Relaxed point defects in MgPdF6 (R-3)

Each is one defect in a periodic cell, named by the atoms that it adds and removes. Nearby atoms may have rearranged, and its site needn't be the most stable one. Unless it was free, the lattice is the bulk crystal's, which may come from another functional.

Li in place of one Mg atom (F114LiMg18Pd19, charge -1), loosely relaxed in r2SCAN:
152
Lattice="7.4293 10.0084 4.5154 12.3821 -1.4298 -4.5154 -4.9528 11.4381 -4.5154" pbc="T T T"
F 8.37 8.664 -7.878
F 5.786 9.87 -7.874
F 8.128 11.496 -7.875
Pd 4.949 8.581 -6.773
Pd 9.904 8.578 -6.775
Pd 7.432 12.868 -6.774
F 8.985 4.185 -5.651
F 6.73 5.678 -5.652
F 9.04 7.272 -5.66
F 4.248 9.98 -5.655
F 9.21 9.969 -5.651
F 1.609 11.573 -5.652
F 11.53 11.569 -5.651
F 4.028 12.779 -5.651
F 8.994 12.775 -5.657
F 11.695 14.267 -5.651
F 4.084 7.255 -5.642
F 6.501 8.488 -5.649
F 11.483 8.487 -5.644
F 6.575 11.571 -5.649
F 6.718 14.281 -5.643
Mg 9.913 2.839 -4.514
Mg 2.489 7.145 -4.525
Mg 7.428 7.16 -4.534
Mg 12.378 7.162 -4.526
Mg -0.02 11.443 -4.515
Mg 4.962 11.434 -4.534
Mg 9.897 11.433 -4.534
Mg 7.419 15.719 -4.526
Mg 12.396 15.744 -4.514
F 8.117 0.04 -3.369
F 5.873 1.53 -3.372
F 10.82 1.532 -3.362
F 8.289 2.734 -3.371
F 13.243 2.736 -3.375
F 5.654 4.329 -3.37
F 10.594 4.327 -3.382
F 3.394 5.815 -3.364
F 8.345 5.823 -3.379
F 13.295 5.824 -3.383
F 0.871 7.02 -3.382
F 5.821 7.018 -3.371
F 10.767 7.023 -3.375
F -1.776 8.611 -3.376
F 3.174 8.61 -3.374
F 8.124 8.61 -3.37
F 13.078 8.611 -3.366
F 0.926 10.109 -3.381
F 5.87 10.107 -3.369
F 10.824 10.111 -3.372
F -1.606 11.312 -3.362
F 3.346 11.309 -3.376
F 8.294 11.31 -3.37
F 13.237 11.31 -3.37
F 0.7 12.902 -3.371
F 5.644 12.897 -3.372
F 10.597 12.895 -3.377
F 15.551 12.9 -3.372
F -1.547 14.397 -3.368
F 3.399 14.387 -3.37
F 8.345 14.393 -3.374
F 13.301 14.391 -3.371
F 0.865 15.596 -3.371
F 5.815 15.599 -3.364
F 10.767 15.591 -3.382
F 15.719 15.589 -3.368
F 8.12 17.181 -3.383
F 13.073 17.184 -3.363
F 10.816 18.679 -3.373
Pd 7.426 1.436 -2.252
Pd 0.003 5.725 -2.263
Pd 4.955 5.722 -2.253
Pd 9.903 5.723 -2.263
Pd 14.851 5.718 -2.264
Pd 2.48 10.008 -2.262
Pd 7.429 10.009 -2.258
Pd 12.379 10.009 -2.254
Pd 0.008 14.298 -2.252
Pd 4.955 14.295 -2.253
Pd 9.904 14.295 -2.262
Pd 14.856 14.292 -2.252
Pd 7.433 18.581 -2.264
F 1.784 2.833 -1.154
F 9.043 4.418 -1.151
F 16.466 8.706 -1.152
F 11.464 14.202 -1.151
F 4.039 18.485 -1.153
F 4.04 1.338 -1.141
F 6.739 2.836 -1.133
F -0.86 4.428 -1.147
F 4.091 4.426 -1.133
F 13.993 4.421 -1.145
F 1.558 5.626 -1.144
F 6.513 5.624 -1.141
F 11.46 5.63 -1.146
F 16.405 5.619 -1.147
F -0.693 7.117 -1.144
F 4.262 7.122 -1.138
F 9.214 7.121 -1.144
F 14.159 7.115 -1.145
F 1.621 8.706 -1.146
F 6.565 8.708 -1.146
F 11.512 8.708 -1.139
F 4.035 9.906 -1.143
F 8.989 9.91 -1.146
F 13.932 9.908 -1.134
F 1.78 11.406 -1.15
F 6.735 11.407 -1.145
F 11.685 11.407 -1.142
F 16.633 11.407 -1.14
F 4.091 12.994 -1.141
F 9.038 12.999 -1.144
F 13.987 12.997 -1.134
F 1.563 14.193 -1.133
F 6.513 14.194 -1.137
F 4.264 15.691 -1.133
F 9.204 15.688 -1.145
F 1.616 17.281 -1.139
F 6.57 17.283 -1.145
F 8.985 18.487 -1.143
F 6.741 19.977 -1.147
Mg 2.462 4.273 -0.001
Mg 7.439 4.299 0.011
Mg 4.962 8.585 0.019
Mg 9.897 8.583 0.018
Mg 14.879 8.575 -0.001
Mg 2.481 12.855 0.011
Mg 7.43 12.857 0.019
Mg 12.37 12.872 0.01
Mg 4.947 17.177 -0.002
Li 2.481 21.438 0.001
F 3.164 5.75 1.135
F 8.14 5.736 1.128
F 5.865 7.242 1.142
F 10.831 7.238 1.136
F 3.329 8.448 1.136
F 8.284 8.446 1.134
F 13.249 8.444 1.136
F 5.65 10.049 1.136
F 10.61 10.036 1.14
F 3.375 11.529 1.128
F 8.358 11.528 1.132
F 5.817 12.746 1.144
F 10.775 12.761 1.127
F 8.128 14.339 1.136
F 5.874 15.832 1.136
Pd 7.427 7.149 2.259
Pd 4.955 11.44 2.26
Pd 9.909 11.435 2.257
F 6.733 8.52 3.361
F 9.071 10.146 3.357
F 6.489 11.356 3.363

Cu in place of one Mg atom (CuF48Mg7Pd8, charge +1, atomic moments summing to 2 μB), loosely relaxed in r2SCAN:
64
Lattice="-4.9528 -8.5786 0 -9.9057 0 0 -4.9528 -2.8595 -9.0309" pbc="T T T"
F -14.161 -9.976 -7.888
F -9.189 -10.02 -7.913
F -16.416 -8.48 -7.89
F -11.463 -8.505 -7.899
F -13.996 -7.275 -7.891
F -9.052 -7.296 -7.896
F -11.699 -5.665 -7.898
F -6.713 -5.672 -7.899
F -13.99 -4.186 -7.914
F -8.964 -4.19 -7.9
F -11.54 -2.973 -7.898
F -6.54 -2.942 -7.913
Pd -14.858 -8.577 -6.774
Pd -9.911 -8.597 -6.783
Pd -12.396 -4.271 -6.785
Pd -7.409 -4.281 -6.785
F -15.72 -9.877 -5.657
F -10.764 -9.898 -5.668
F -13.301 -8.672 -5.657
F -8.353 -8.68 -5.671
F -15.553 -7.179 -5.66
F -10.577 -7.206 -5.668
F -13.247 -5.577 -5.671
F -8.282 -5.552 -5.669
F -10.858 -4.392 -5.671
F -5.856 -4.37 -5.67
F -13.097 -2.881 -5.672
F -8.117 -2.891 -5.673
Mg -12.382 -10.006 -4.515
Mg -7.429 -10.006 -4.516
Mg -9.906 -5.717 -4.515
Mg -4.953 -5.717 -4.516
F -6.715 -8.552 -3.36
F -11.695 -8.543 -3.357
F -13.955 -7.064 -3.363
F -8.954 -7.043 -3.361
F -11.53 -5.882 -3.361
F -6.565 -5.856 -3.36
F -4.258 -4.256 -3.371
F -9.235 -4.229 -3.362
F -11.458 -2.754 -3.359
F -6.509 -2.762 -3.374
F -4.091 -1.557 -3.373
F -9.048 -1.535 -3.363
Pd -4.953 -2.857 -2.257
Pd -12.404 -7.153 -2.246
Pd -7.417 -7.162 -2.247
Pd -9.9 -2.836 -2.248
F -13.274 -8.491 -1.119
F -8.272 -8.461 -1.134
F -10.85 -7.243 -1.13
F -5.823 -7.246 -1.117
F -13.1 -5.761 -1.134
F -8.113 -5.768 -1.133
F -5.815 -4.159 -1.14
F -10.76 -4.137 -1.135
F -3.395 -2.953 -1.141
F -8.349 -2.928 -1.132
F -5.65 -1.458 -1.143
F -10.623 -1.413 -1.118
Mg -9.906 -8.576 0
Cu -4.954 -8.575 0
Mg -7.429 -4.287 0
Mg -2.477 -4.287 0

Cu in place of one Mg atom (CuF48Mg7Pd8, atomic moments summing to 1 μB), loosely relaxed in r2SCAN:
64
Lattice="-4.9528 -8.5786 0 -9.9057 0 0 -4.9528 -2.8595 -9.0309" pbc="T T T"
F -14.161 -9.972 -7.889
F -9.194 -9.963 -7.866
F -16.414 -8.478 -7.889
F -11.455 -8.475 -7.889
F -13.996 -7.277 -7.889
F -9.034 -7.267 -7.882
F -11.681 -5.69 -7.884
F -6.712 -5.682 -7.9
F -13.93 -4.206 -7.879
F -8.956 -4.186 -7.906
F -11.514 -2.996 -7.888
F -6.514 -2.958 -7.932
Pd -14.857 -8.577 -6.773
Pd -9.904 -8.567 -6.766
Pd -12.373 -4.291 -6.766
Pd -7.399 -4.273 -6.796
F -15.719 -9.875 -5.658
F -10.768 -9.867 -5.651
F -13.303 -8.672 -5.655
F -15.553 -7.177 -5.662
F -8.276 -5.556 -5.68
F -5.852 -4.378 -5.671
F -13.072 -2.892 -5.655
F -8.099 -2.883 -5.685
F -8.344 -8.662 -5.649
F -10.609 -7.166 -5.647
F -13.24 -5.591 -5.645
F -10.808 -4.381 -5.646
Mg -12.382 -10.006 -4.515
Mg -7.429 -10.006 -4.516
Mg -9.906 -5.717 -4.516
Mg -4.953 -5.717 -4.516
F -6.739 -8.541 -3.376
F -13.959 -7.056 -3.361
F -9.003 -7.053 -3.386
F -11.535 -5.878 -3.351
F -6.572 -5.842 -3.386
F -9.203 -4.268 -3.383
F -4.259 -4.257 -3.369
F -11.468 -2.771 -3.381
F -6.509 -2.763 -3.376
F -9.044 -1.567 -3.38
F -4.093 -1.558 -3.373
F -11.713 -8.552 -3.345
Pd -7.439 -7.142 -2.265
Pd -9.908 -2.866 -2.264
Pd -4.954 -2.857 -2.259
Pd -12.413 -7.16 -2.235
F -5.882 -7.225 -1.152
F -10.618 -1.47 -1.165
F -13.298 -8.474 -1.099
F -8.298 -8.437 -1.143
F -10.856 -7.248 -1.125
F -13.101 -5.751 -1.132
F -8.131 -5.743 -1.148
F -10.778 -4.166 -1.148
F -5.815 -4.156 -1.143
F -8.357 -2.958 -1.141
F -3.398 -2.956 -1.143
F -5.65 -1.461 -1.143
Mg -9.906 -8.577 0
Cu -4.954 -8.575 0
Mg -7.429 -4.287 0
Mg -2.477 -4.287 0

Pb in place of one Pd atom (F48Mg8PbPd7), loosely relaxed in r2SCAN:
64
Lattice="-4.9528 -8.5786 0 -9.9057 0 0 -4.9528 -2.8595 -9.0309" pbc="T T T"
Mg -14.869 -11.384 -8.998
Mg -17.287 -7.17 -9
Mg -12.43 -7.183 -8.997
F -9.217 -9.975 -7.891
F -14.119 -9.943 -7.892
F -16.416 -8.541 -7.894
F -14.054 -7.25 -7.892
F -9.04 -7.289 -7.898
F -11.699 -5.685 -7.9
F -13.938 -4.191 -7.894
F -8.983 -4.185 -7.901
F -6.569 -2.996 -7.896
F -11.5 -8.5 -7.84
F -6.705 -5.71 -7.84
F -11.522 -2.949 -7.843
Pd -14.863 -8.578 -6.775
Pd -9.908 -8.579 -6.773
Pd -12.385 -4.29 -6.775
Pd -7.432 -4.29 -6.775
F -15.673 -9.906 -5.657
F -8.316 -8.657 -5.706
F -13.311 -8.616 -5.655
F -15.607 -7.213 -5.658
F -10.599 -7.182 -5.657
F -13.246 -5.63 -5.706
F -8.294 -5.582 -5.653
F -10.831 -4.388 -5.655
F -8.159 -2.868 -5.711
F -10.777 -9.868 -5.649
F -5.881 -4.393 -5.649
F -13.07 -2.894 -5.649
Mg -12.437 -9.985 -4.55
Mg -14.854 -5.774 -4.552
Mg -17.295 -9.976 -4.549
Mg -9.908 -5.718 -4.515
F -4.208 -4.351 -3.462
F -6.627 -2.761 -3.458
F -4.037 -1.462 -3.455
F -11.692 -8.56 -3.362
F -6.698 -8.525 -3.376
F -13.941 -7.096 -3.379
F -8.978 -7.056 -3.389
F -11.529 -5.858 -3.39
F -6.554 -5.846 -3.364
F -9.213 -4.245 -3.389
F -11.474 -2.753 -3.364
F -9.082 -1.533 -3.373
Pd -12.384 -7.149 -2.259
Pd -7.432 -7.15 -2.258
Pd -9.908 -2.86 -2.258
Pb -4.959 -2.86 -2.258
F -8.309 -8.451 -1.152
F -13.078 -5.737 -1.157
F -8.339 -2.966 -1.155
F -13.24 -8.439 -1.129
F -10.827 -7.201 -1.14
F -5.885 -7.241 -1.128
F -8.165 -5.772 -1.142
F -5.875 -4.26 -1.059
F -10.733 -4.186 -1.144
F -3.288 -2.959 -1.061
F -10.601 -1.475 -1.128
F -5.708 -1.367 -1.058
Mg -0.002 0 -0.002

V in place of one Pd atom (F48Mg8Pd7V, charge +1), relaxed in r2SCAN:
64
Lattice="-4.9528 -8.5786 0 -9.9057 0 0 -4.9528 -2.8595 -9.0309" pbc="T T T"
Mg -14.843 -11.376 -8.986
Mg -9.907 -11.437 -9.029
Mg -17.292 -7.195 -8.986
Mg -12.45 -7.163 -8.985
F -9.203 -9.977 -7.879
F -14.101 -9.939 -7.884
F -16.42 -8.556 -7.885
F -11.457 -8.475 -7.903
F -9.051 -7.289 -7.914
F -14.063 -7.238 -7.883
F -11.696 -5.667 -7.926
F -6.744 -5.684 -7.9
F -13.948 -4.198 -7.88
F -8.97 -4.194 -7.923
F -11.519 -2.996 -7.898
F -6.567 -2.983 -7.878
Pd -14.862 -8.579 -6.774
Pd -9.908 -8.578 -6.775
Pd -12.385 -4.29 -6.775
Pd -7.432 -4.29 -6.775
F -15.662 -9.92 -5.665
F -13.305 -8.601 -5.662
F -15.624 -7.219 -5.663
F -10.613 -7.179 -5.67
F -13.251 -5.583 -5.651
F -8.296 -5.596 -5.671
F -10.822 -4.381 -5.669
F -10.766 -9.866 -5.635
F -8.36 -8.681 -5.645
F -5.894 -4.385 -5.626
F -13.074 -2.913 -5.623
F -8.119 -2.895 -5.649
Mg -17.276 -9.994 -4.562
Mg -12.429 -9.961 -4.562
Mg -14.88 -5.783 -4.563
Mg -9.91 -5.719 -4.519
F -11.692 -8.56 -3.359
F -6.747 -8.558 -3.364
F -8.986 -7.063 -3.38
F -13.947 -7.039 -3.366
F -11.534 -5.847 -3.381
F -6.562 -5.846 -3.366
F -9.208 -4.249 -3.379
F -11.475 -2.754 -3.36
F -9.033 -1.563 -3.368
F -4.428 -4.219 -3.304
F -6.4 -2.636 -3.298
F -4.046 -1.722 -3.303
Pd -12.385 -7.148 -2.258
Pd -7.432 -7.149 -2.258
Pd -9.908 -2.859 -2.258
V -4.956 -2.86 -2.259
F -8.302 -8.452 -1.151
F -10.822 -7.257 -1.151
F -13.077 -5.736 -1.159
F -8.117 -5.739 -1.154
F -5.864 -3.999 -1.217
F -3.511 -3.082 -1.221
F -8.341 -2.965 -1.157
F -5.484 -1.501 -1.216
F -13.235 -8.45 -1.137
F -5.878 -7.234 -1.138
F -10.783 -4.156 -1.149
F -10.608 -1.469 -1.139

V in place of one Pd atom (F48Mg8Pd7V, charge -1, atomic moments summing to 1.9 μB), loosely relaxed in r2SCAN:
64
Lattice="-4.9528 -8.5786 0 -9.9057 0 0 -4.9528 -2.8595 -9.0309" pbc="T T T"
Mg -14.862 -11.429 -9.026
Mg -12.386 -7.155 -9.028
Mg -7.427 -7.145 -9.025
F -14.155 -9.97 -7.89
F -9.206 -9.982 -7.883
F -16.432 -8.489 -7.904
F -11.474 -8.484 -7.902
F -13.997 -7.261 -7.896
F -9.048 -7.266 -7.917
F -11.684 -5.677 -7.9
F -6.726 -5.684 -7.891
F -13.951 -4.194 -7.891
F -9 -4.196 -7.923
F -11.526 -2.977 -7.897
F -6.559 -2.975 -7.89
Pd -14.862 -8.579 -6.775
Pd -9.908 -8.579 -6.774
Pd -12.385 -4.289 -6.775
Pd -7.432 -4.29 -6.775
F -15.726 -9.895 -5.652
F -15.568 -7.187 -5.659
F -10.611 -7.175 -5.666
F -13.244 -5.602 -5.652
F -8.306 -5.604 -5.658
F -10.82 -4.385 -5.657
F -8.137 -2.895 -5.657
F -10.769 -9.892 -5.632
F -13.291 -8.667 -5.645
F -8.343 -8.673 -5.647
F -5.864 -4.382 -5.626
F -13.086 -2.902 -5.648
Mg -7.431 -10.002 -4.521
Mg -14.86 -5.728 -4.523
Mg -9.908 -5.722 -4.518
Mg -7.438 -1.433 -4.524
F -6.739 -8.551 -3.37
F -11.688 -8.544 -3.376
F -13.95 -7.054 -3.381
F -9.002 -7.055 -3.388
F -11.524 -5.842 -3.381
F -6.561 -5.835 -3.386
F -9.215 -4.257 -3.378
F -11.482 -2.758 -3.39
F -9.035 -1.549 -3.381
F -4.367 -4.261 -3.336
F -6.436 -2.662 -3.347
F -4.059 -1.674 -3.349
Pd -7.433 -7.15 -2.258
Pd -12.384 -7.149 -2.258
Pd -9.909 -2.859 -2.259
V -4.955 -2.859 -2.259
F -5.852 -4.045 -1.169
F -3.474 -3.057 -1.171
F -5.544 -1.458 -1.182
F -13.246 -8.456 -1.137
F -8.303 -8.463 -1.131
F -10.82 -7.243 -1.136
F -5.862 -7.242 -1.13
F -13.082 -5.753 -1.142
F -8.125 -5.746 -1.148
F -10.781 -4.17 -1.137
F -8.335 -2.961 -1.129
F -10.602 -1.461 -1.14
Mg -4.957 -8.576 0.001

V in place of one Pd atom (F48Mg8Pd7V, atomic moments summing to 1 μB), relaxed in r2SCAN:
64
Lattice="-4.9528 -8.5786 0 -9.9057 0 0 -4.9528 -2.8595 -9.0309" pbc="T T T"
Mg -14.86 -11.423 -9.022
Mg -12.39 -7.158 -9.03
Mg -17.332 -7.148 -9.028
F -14.149 -9.967 -7.889
F -9.21 -9.979 -7.885
F -16.415 -8.495 -7.896
F -11.469 -8.488 -7.887
F -14.009 -7.27 -7.889
F -9.051 -7.284 -7.902
F -11.69 -5.676 -7.902
F -6.731 -5.684 -7.888
F -13.946 -4.195 -7.884
F -8.977 -4.195 -7.903
F -11.524 -2.988 -7.891
F -6.566 -2.986 -7.883
Pd -14.861 -8.579 -6.775
Pd -9.909 -8.579 -6.775
Pd -12.385 -4.289 -6.775
Pd -7.433 -4.29 -6.775
F -15.714 -9.886 -5.66
F -13.308 -8.662 -5.652
F -8.348 -8.669 -5.662
F -15.574 -7.191 -5.66
F -10.607 -7.178 -5.664
F -13.245 -5.591 -5.657
F -8.298 -5.592 -5.665
F -10.825 -4.384 -5.664
F -8.133 -2.894 -5.66
F -10.766 -9.873 -5.647
F -5.887 -4.384 -5.645
F -13.081 -2.903 -5.647
Mg -12.39 -10.008 -4.521
Mg -7.427 -9.999 -4.519
Mg -14.863 -5.735 -4.526
Mg -9.91 -5.719 -4.516
F -11.689 -8.544 -3.371
F -6.73 -8.544 -3.37
F -13.943 -7.054 -3.373
F -8.987 -7.057 -3.379
F -6.577 -5.857 -3.382
F -11.529 -5.847 -3.378
F -9.212 -4.255 -3.377
F -11.459 -2.761 -3.379
F -4.035 -1.665 -3.353
F -9.044 -1.559 -3.373
F -4.414 -4.242 -3.346
F -6.444 -2.666 -3.337
Pd -12.385 -7.149 -2.258
Pd -7.433 -7.15 -2.257
Pd -9.91 -2.859 -2.259
V -4.956 -2.86 -2.259
F -5.877 -4.054 -1.165
F -3.467 -3.054 -1.181
F -5.497 -1.478 -1.172
F -13.24 -8.451 -1.139
F -8.287 -8.442 -1.135
F -10.826 -7.244 -1.144
F -5.877 -7.24 -1.139
F -13.081 -5.754 -1.146
F -8.135 -5.753 -1.148
F -10.773 -4.161 -1.144
F -8.358 -2.957 -1.139
F -10.605 -1.464 -1.141
Mg -4.954 -8.578 -0.002

Fe in place of one Pd atom (F48FeMg8Pd7, atomic moments summing to 3.9 μB), relaxed in r2SCAN:
64
Lattice="-4.9528 -8.5786 0 -9.9057 0 0 -4.9528 -2.8595 -9.0309" pbc="T T T"
F -14.178 -9.969 -7.904
F -9.208 -9.977 -7.883
F -16.426 -8.465 -7.885
F -11.444 -8.468 -7.924
F -13.998 -7.278 -7.901
F -9.055 -7.281 -7.901
F -11.674 -5.663 -7.911
F -6.743 -5.677 -7.905
F -13.934 -4.193 -7.899
F -8.985 -4.187 -7.897
F -11.529 -2.959 -7.866
F -6.561 -2.982 -7.881
Pd -14.863 -8.574 -6.78
Pd -9.909 -8.576 -6.777
Pd -12.381 -4.287 -6.777
Pd -7.433 -4.287 -6.777
F -15.726 -9.87 -5.659
F -10.766 -9.872 -5.652
F -13.297 -8.684 -5.676
F -15.546 -7.177 -5.657
F -10.611 -7.178 -5.669
F -13.237 -5.613 -5.69
F -8.304 -5.593 -5.674
F -10.83 -4.38 -5.656
F -5.881 -4.387 -5.657
F -8.377 -8.686 -5.628
F -13.092 -2.91 -5.646
F -8.125 -2.898 -5.65
Mg -14.833 -5.71 -4.511
Mg -9.91 -5.717 -4.518
Mg -12.384 -1.448 -4.521
Mg -7.433 -1.43 -4.511
F -6.768 -8.57 -3.362
F -11.683 -8.536 -3.38
F -13.939 -7.082 -3.386
F -8.995 -7.052 -3.368
F -6.576 -5.865 -3.399
F -11.532 -5.846 -3.387
F -9.209 -4.253 -3.373
F -4.326 -4.27 -3.37
F -11.461 -2.774 -3.381
F -9.045 -1.556 -3.371
F -6.432 -2.68 -3.345
F -4.077 -1.689 -3.288
Pd -12.386 -7.147 -2.265
Pd -7.43 -7.145 -2.261
Pd -9.909 -2.857 -2.261
Fe -4.956 -2.856 -2.264
F -5.865 -7.24 -1.158
F -8.093 -5.721 -1.163
F -10.774 -4.158 -1.151
F -5.833 -4.025 -1.245
F -3.483 -3.028 -1.175
F -5.584 -1.44 -1.159
F -13.24 -8.446 -1.14
F -8.285 -8.428 -1.126
F -10.835 -7.212 -1.14
F -13.088 -5.757 -1.145
F -8.358 -2.94 -1.14
F -10.608 -1.461 -1.147
Mg -4.954 -8.576 -0.004
Mg -7.43 -4.265 -0.004
Mg -2.485 -4.282 -0.015
Mg -4.981 -0.005 -0.017

Fe in place of one Pd atom (F48FeMg8Pd7, charge +2, atomic moments summing to 2 μB), relaxed in r2SCAN:
64
Lattice="-4.9528 -8.5786 0 -9.9057 0 0 -4.9528 -2.8595 -9.0309" pbc="T T T"
Mg -14.841 -11.412 -9.005
Mg -17.327 -7.173 -9.003
Mg -12.414 -7.146 -9.008
Mg -4.957 -2.86 -9.027
F -14.136 -9.958 -7.883
F -9.208 -9.972 -7.882
F -16.414 -8.521 -7.885
F -11.447 -8.478 -7.907
F -14.03 -7.261 -7.881
F -9.061 -7.279 -7.903
F -11.686 -5.666 -7.911
F -6.747 -5.67 -7.914
F -13.942 -4.202 -7.877
F -8.975 -4.206 -7.905
F -11.529 -3.006 -7.906
F -6.577 -2.984 -7.878
Pd -14.863 -8.579 -6.774
Pd -9.908 -8.579 -6.774
Pd -12.386 -4.289 -6.774
Pd -7.431 -4.29 -6.774
F -15.692 -9.896 -5.667
F -13.308 -8.635 -5.664
F -15.586 -7.199 -5.666
F -10.609 -7.186 -5.667
F -8.288 -5.594 -5.671
F -10.828 -4.376 -5.672
F -10.756 -9.878 -5.646
F -8.369 -8.679 -5.642
F -13.241 -5.574 -5.642
F -5.889 -4.373 -5.643
F -13.083 -2.912 -5.637
F -8.117 -2.909 -5.635
Mg -17.308 -10.011 -4.541
Mg -12.396 -9.984 -4.546
Mg -14.881 -5.745 -4.543
Mg -9.908 -5.72 -4.522
F -6.76 -8.558 -3.363
F -11.693 -8.549 -3.365
F -8.986 -7.064 -3.367
F -13.942 -7.029 -3.36
F -11.533 -5.848 -3.368
F -6.576 -5.847 -3.37
F -9.215 -4.256 -3.366
F -11.465 -2.767 -3.367
F -9.029 -1.574 -3.367
F -4.382 -4.184 -3.283
F -6.393 -2.699 -3.281
F -4.1 -1.699 -3.289
Pd -12.384 -7.149 -2.258
Pd -7.432 -7.148 -2.26
Pd -9.907 -2.859 -2.258
Fe -4.956 -2.859 -2.259
F -10.827 -7.268 -1.157
F -5.879 -7.234 -1.15
F -13.078 -5.748 -1.153
F -8.104 -5.74 -1.154
F -10.789 -4.145 -1.152
F -5.811 -4.019 -1.229
F -3.518 -3.019 -1.237
F -10.603 -1.463 -1.153
F -5.529 -1.534 -1.235
F -13.237 -8.45 -1.15
F -8.289 -8.45 -1.148
F -8.352 -2.953 -1.15

Fe in place of one Pd atom (F48FeMg8Pd7, charge -1, atomic moments summing to 1 μB), loosely relaxed in r2SCAN:
64
Lattice="-4.9528 -8.5786 0 -9.9057 0 0 -4.9528 -2.8595 -9.0309" pbc="T T T"
F -14.207 -9.998 -7.893
F -9.205 -9.981 -7.887
F -11.459 -8.486 -7.899
F -16.421 -8.433 -7.897
F -13.955 -7.303 -7.895
F -9.055 -7.268 -7.895
F -11.682 -5.684 -7.887
F -6.733 -5.677 -7.898
F -13.944 -4.192 -7.892
F -9 -4.204 -7.903
F -11.528 -2.995 -7.902
F -6.561 -2.979 -7.891
Pd -14.861 -8.578 -6.775
Pd -9.909 -8.578 -6.777
Pd -12.385 -4.291 -6.775
Pd -7.432 -4.29 -6.773
F -15.769 -9.853 -5.654
F -10.762 -9.888 -5.653
F -13.302 -8.724 -5.651
F -15.516 -7.159 -5.656
F -10.611 -7.177 -5.661
F -8.303 -5.6 -5.658
F -10.826 -4.386 -5.656
F -13.087 -2.895 -5.662
F -8.131 -2.901 -5.651
F -8.359 -8.672 -5.649
F -13.242 -5.584 -5.646
F -5.864 -4.374 -5.645
Mg -9.908 -5.721 -4.515
Mg -4.947 -5.67 -4.479
Mg -7.395 -1.47 -4.485
Mg -2.53 -1.436 -4.479
F -11.687 -8.533 -3.391
F -6.741 -8.546 -3.375
F -9.003 -7.053 -3.378
F -13.942 -7.045 -3.381
F -11.522 -5.842 -3.37
F -6.581 -5.845 -3.392
F -9.215 -4.261 -3.37
F -11.459 -2.767 -3.394
F -9.038 -1.561 -3.381
F -4.349 -4.224 -3.315
F -6.439 -2.708 -3.33
F -4.087 -1.649 -3.334
Pd -12.386 -7.148 -2.258
Pd -7.431 -7.146 -2.257
Pd -9.907 -2.86 -2.258
Fe -4.956 -2.86 -2.259
F -5.825 -4.07 -1.184
F -3.472 -3.011 -1.188
F -5.563 -1.495 -1.203
F -13.247 -8.456 -1.147
F -8.284 -8.453 -1.126
F -10.827 -7.252 -1.137
F -5.862 -7.246 -1.139
F -13.082 -5.764 -1.127
F -8.126 -5.752 -1.142
F -10.78 -4.156 -1.136
F -8.357 -2.951 -1.123
F -10.601 -1.457 -1.148
Mg -4.955 -8.576 -0.003
Mg -7.382 -4.284 -0.039
Mg -2.517 -4.248 -0.032
Mg -4.965 -0.049 -0.038

Fe in place of one Pd atom (F48FeMg8Pd7, charge +1, atomic moments summing to 2.9 μB), relaxed in r2SCAN:
64
Lattice="-4.9528 -8.5786 0 -9.9057 0 0 -4.9528 -2.8595 -9.0309" pbc="T T T"
Mg -14.845 -11.407 -9.003
Mg -17.322 -7.18 -9.005
Mg -12.42 -7.145 -9.003
Mg -4.952 -2.86 -9.028
F -14.132 -9.959 -7.884
F -9.202 -9.975 -7.882
F -16.421 -8.52 -7.885
F -11.443 -8.473 -7.918
F -14.031 -7.258 -7.886
F -9.057 -7.28 -7.904
F -11.685 -5.669 -7.914
F -6.754 -5.676 -7.913
F -13.946 -4.201 -7.883
F -8.976 -4.202 -7.913
F -11.522 -3.006 -7.91
F -6.571 -2.982 -7.881
Pd -14.861 -8.579 -6.775
Pd -9.908 -8.579 -6.774
Pd -12.385 -4.289 -6.774
Pd -7.432 -4.289 -6.775
F -15.692 -9.899 -5.663
F -13.302 -8.637 -5.663
F -15.592 -7.199 -5.664
F -10.615 -7.182 -5.668
F -8.293 -5.596 -5.668
F -10.824 -4.378 -5.666
F -10.76 -9.877 -5.644
F -8.373 -8.684 -5.631
F -13.248 -5.573 -5.638
F -5.888 -4.377 -5.635
F -13.085 -2.91 -5.634
F -8.11 -2.903 -5.636
Mg -17.303 -10.013 -4.546
Mg -12.401 -9.977 -4.544
Mg -14.878 -5.751 -4.545
Mg -9.912 -5.719 -4.52
F -11.688 -8.552 -3.366
F -6.764 -8.564 -3.364
F -8.99 -7.059 -3.372
F -13.946 -7.026 -3.364
F -11.531 -5.843 -3.373
F -6.569 -5.845 -3.369
F -9.209 -4.255 -3.37
F -11.471 -2.763 -3.366
F -9.021 -1.575 -3.369
F -4.386 -4.188 -3.283
F -6.394 -2.693 -3.285
F -4.094 -1.701 -3.29
Pd -12.384 -7.149 -2.258
Pd -7.432 -7.15 -2.258
Pd -9.909 -2.859 -2.259
Fe -4.956 -2.859 -2.259
F -10.823 -7.272 -1.153
F -13.081 -5.745 -1.152
F -8.1 -5.733 -1.154
F -5.818 -4.018 -1.228
F -8.346 -2.956 -1.152
F -3.518 -3.026 -1.233
F -5.526 -1.531 -1.235
F -13.238 -8.454 -1.144
F -8.295 -8.453 -1.149
F -5.875 -7.239 -1.146
F -10.796 -4.144 -1.148
F -10.608 -1.463 -1.148
